Relaxed structures from a DFT study of Si on La's site next to interstitial O in La2O3 (P-3m1)

They can include metastable forms and reference structures, such as a clean host or a free molecule. Learned potentials proposed many of the starting structures, and made any amorphous part.

A periodic cell (La47O73Si, charge +1), relaxed in r2SCAN:
121
Lattice="0 13.632 0 11.8057 -6.816 0 0 -6.816 -12.2535" pbc="T T T"
Si 5.902 -5.645 -11.601
O 5.903 -1.058 -11.516
O 9.845 -7.962 -11.422
O 1.945 -1.114 -11.404
O 9.861 -1.114 -11.404
O 3.937 2.341 -11.356
O 7.868 2.341 -11.356
O 1.959 5.671 -11.422
O 4.501 -4.823 -11.306
O 7.304 -4.823 -11.306
O 0.035 -4.552 -11.346
O 11.77 -4.552 -11.346
O 5.903 -7.25 -11.227
La 3.904 -2.275 -10.796
La 7.902 -2.275 -10.796
La 11.79 -9.084 -10.728
La 7.851 -8.966 -10.684
La 2.054 -5.712 -10.668
La 9.751 -5.713 -10.668
La 5.903 1.145 -10.742
La 1.968 1.163 -10.723
La 9.837 1.163 -10.723
La 0.015 4.548 -10.729
La 3.954 4.666 -10.684
O 5.903 -2.597 -9.542
O 2.131 -3.502 -9.332
O 9.674 -3.501 -9.332
O 3.905 -0.005 -9.259
O 7.901 -0.005 -9.259
O 5.903 3.642 -9.312
O 9.808 -10.188 -9.216
O 11.759 -6.818 -9.219
O 1.997 3.444 -9.216
O 0.046 6.814 -9.219
O 3.591 -6.955 -9.065
O 8.214 -6.954 -9.064
O 5.903 -3.727 -8.653
La 9.878 -7.972 -7.667
La 3.895 -4.648 -7.657
La 7.91 -4.648 -7.657
La 11.801 -4.582 -7.695
La 2.006 -1.14 -7.725
La 9.8 -1.139 -7.725
La 3.901 2.311 -7.726
La 7.905 2.311 -7.726
La 1.928 5.66 -7.667
La 5.903 5.697 -7.717
La 0.005 9.05 -7.695
La 5.903 -1.114 -7.642
O 0.089 -2.331 -7.062
O 11.716 -2.331 -7.062
O 1.97 1.139 -7.072
O 9.836 1.139 -7.072
O 5.903 1.204 -7.103
O 5.903 -5.746 -6.967
O 3.912 -2.292 -7.025
O 7.894 -2.292 -7.025
O 3.951 4.536 -7
O 7.855 4.536 -7
O 9.908 -5.696 -6.935
O 1.898 7.936 -6.936
O 1.97 -1.125 -5.272
O 9.836 -1.125 -5.272
O 3.921 2.272 -5.261
O 7.885 2.272 -5.261
O 9.883 -7.976 -5.17
O 3.92 -4.58 -5.204
O 7.885 -4.58 -5.204
O 5.903 -1.109 -5.19
O 0.011 2.271 -5.217
O 11.795 2.271 -5.217
O 1.923 5.656 -5.17
O 5.903 5.671 -5.213
La 5.903 1.182 -4.662
La 5.903 -5.699 -4.556
La 0.047 -2.294 -4.585
La 3.911 -2.297 -4.624
La 7.895 -2.297 -4.624
La 11.759 -2.294 -4.585
La 1.961 1.126 -4.61
La 9.845 1.126 -4.61
La 3.932 4.559 -4.605
La 7.873 4.559 -4.605
La 9.857 -5.691 -4.539
La 1.949 7.941 -4.539
O 5.903 -3.345 -3.064
O 9.796 -3.341 -3.066
O 3.912 0.033 -3.072
O 7.893 0.033 -3.072
O 5.903 3.362 -3.104
O 2.009 10.291 -3.066
O 0.072 0.022 -3.012
O 11.734 0.023 -3.011
O 1.986 3.344 -3.039
O 9.82 3.344 -3.039
O 3.936 6.787 -3.04
O 7.869 6.787 -3.041
La 5.903 -1.157 -1.779
La 3.9 2.289 -1.734
La 7.905 2.289 -1.734
La 1.985 -1.114 -1.567
La 9.821 -1.114 -1.566
La 1.951 5.699 -1.582
La 5.903 5.709 -1.598
La 9.855 5.7 -1.582
La 7.873 -4.49 -1.537
La 0.047 2.267 -1.528
La 11.758 2.267 -1.528
La 3.932 9.142 -1.537
O 5.903 1.13 -1.027
O 9.839 -5.651 -0.919
O 11.8 -2.274 -0.918
O 4.04 -2.191 -0.853
O 7.765 -2.192 -0.853
O 3.903 4.48 -0.917
O 7.903 4.48 -0.917
O 1.966 7.981 -0.919
O 5.903 8.006 -0.941
O 0.006 11.358 -0.918
O 2.064 1.193 -0.829
O 9.741 1.192 -0.828

A periodic cell (La47O73Si, charge -1), relaxed in r2SCAN:
121
Lattice="0 13.632 0 11.8057 -6.816 0 0 -6.816 -12.2535" pbc="T T T"
O 1.987 -1.225 -11.478
O 9.952 -1.136 -11.451
O 9.78 -7.914 -11.369
O 5.891 -7.822 -11.433
O 0.083 -4.595 -11.443
O 7.807 -4.578 -11.428
O 0.008 2.261 -11.386
O 1.974 5.772 -11.434
O 5.836 -1.174 -11.35
O 3.954 2.187 -11.26
O 7.857 2.248 -11.315
La 7.822 -9.06 -10.705
La 11.759 -9.104 -10.698
La 9.814 -5.664 -10.72
La 7.936 -2.253 -10.676
La 1.954 1.038 -10.735
La 9.881 1.107 -10.737
La 0.055 4.539 -10.75
La 3.949 4.539 -10.665
La 1.956 -5.681 -10.599
La 5.92 -5.651 -10.609
La 3.888 -2.275 -10.611
La 5.927 1.083 -10.634
O 3.935 -4.552 -10.287
O 3.675 -0.19 -9.271
O 8.139 -0.153 -9.313
O 5.913 3.684 -9.294
O 9.881 -10.222 -9.208
O 11.78 -6.861 -9.215
O 7.858 -6.75 -9.225
O 9.815 -3.406 -9.245
O 1.943 3.467 -9.218
O 0.005 6.855 -9.224
O 3.913 -7.097 -9.057
O 1.663 -3.282 -9.114
O 6.202 -3.299 -9.089
O 5.936 1.104 -7.943
La 3.893 2.238 -7.813
La 3.934 -4.613 -7.703
La 7.87 -4.511 -7.663
La 1.933 -1.151 -7.664
La 5.93 -1.203 -7.679
La 9.837 -1.094 -7.673
La 0.004 2.284 -7.682
La 7.89 2.304 -7.722
La 11.796 2.322 -7.658
La 5.844 5.633 -7.657
La 9.853 -7.912 -7.647
La 2.004 5.634 -7.641
O 3.938 -2.362 -7.081
O 1.936 1.15 -7.059
O 5.901 -5.685 -7.037
O 9.846 -5.658 -6.998
O 11.768 -2.266 -7.034
O 9.823 1.177 -6.998
O 3.912 4.442 -6.955
O 7.917 4.562 -7.04
O 1.955 7.956 -7.032
O 11.748 -9.07 -6.907
O 7.919 -2.253 -6.931
O 4.106 2.084 -5.543
O 5.905 -1.007 -5.295
O 0.033 2.249 -5.25
O 7.707 2.183 -5.324
O 3.941 -4.676 -5.16
O 7.849 -4.538 -5.19
O 1.979 -1.102 -5.222
O 11.796 2.275 -5.162
O 5.843 5.638 -5.229
O 2.016 5.659 -5.22
O 9.908 -7.876 -5.117
O 9.751 -1.039 -5.144
La 5.925 -5.754 -4.561
La 9.857 -5.603 -4.556
La 3.956 -2.328 -4.596
La 7.819 -2.241 -4.552
La 11.752 -2.244 -4.578
La 9.751 1.21 -4.581
La 7.883 4.538 -4.587
La 1.943 7.905 -4.567
La 0.052 -2.253 -4.529
La 2.057 1.182 -4.549
La 3.939 4.389 -4.513
La 5.759 1.189 -4.214
O 9.831 -3.401 -3.093
O 3.999 -0.528 -3.056
O 9.744 3.374 -3.072
O 6.337 3.611 -3.071
O 1.503 3.655 -3.077
O 2.025 10.231 -3.06
O 5.886 -3.374 -3.038
O 3.869 2.282 -3.002
O 0.042 6.793 -3.016
O 7.799 6.792 -3.043
O 0.264 0.127 -2.936
O 7.688 0.095 -2.887
O 3.959 6.533 -2.912
La 2.082 -1.116 -1.583
La 0.084 2.325 -1.584
La 1.924 5.573 -1.607
La 9.876 5.689 -1.572
La 0.021 9.055 -1.572
La 7.854 -4.567 -1.539
La 5.824 -1.16 -1.539
La 9.796 -1.119 -1.542
La 7.837 2.352 -1.545
La 5.914 5.586 -1.549
La 3.949 9.034 -1.514
Si 3.924 2.277 -1.378
O 9.855 -5.663 -0.959
O 0.061 11.345 -0.989
O 7.835 -2.296 -0.894
O 9.83 1.163 -0.917
O 5.323 1.485 -0.901
O 1.981 7.909 -0.914
O 5.908 7.905 -0.893
O 3.941 -2.383 -0.788
O 11.703 -2.258 -0.841
O 2.569 1.476 -0.818
O 3.942 3.86 -0.841
O 7.939 4.598 -0.823
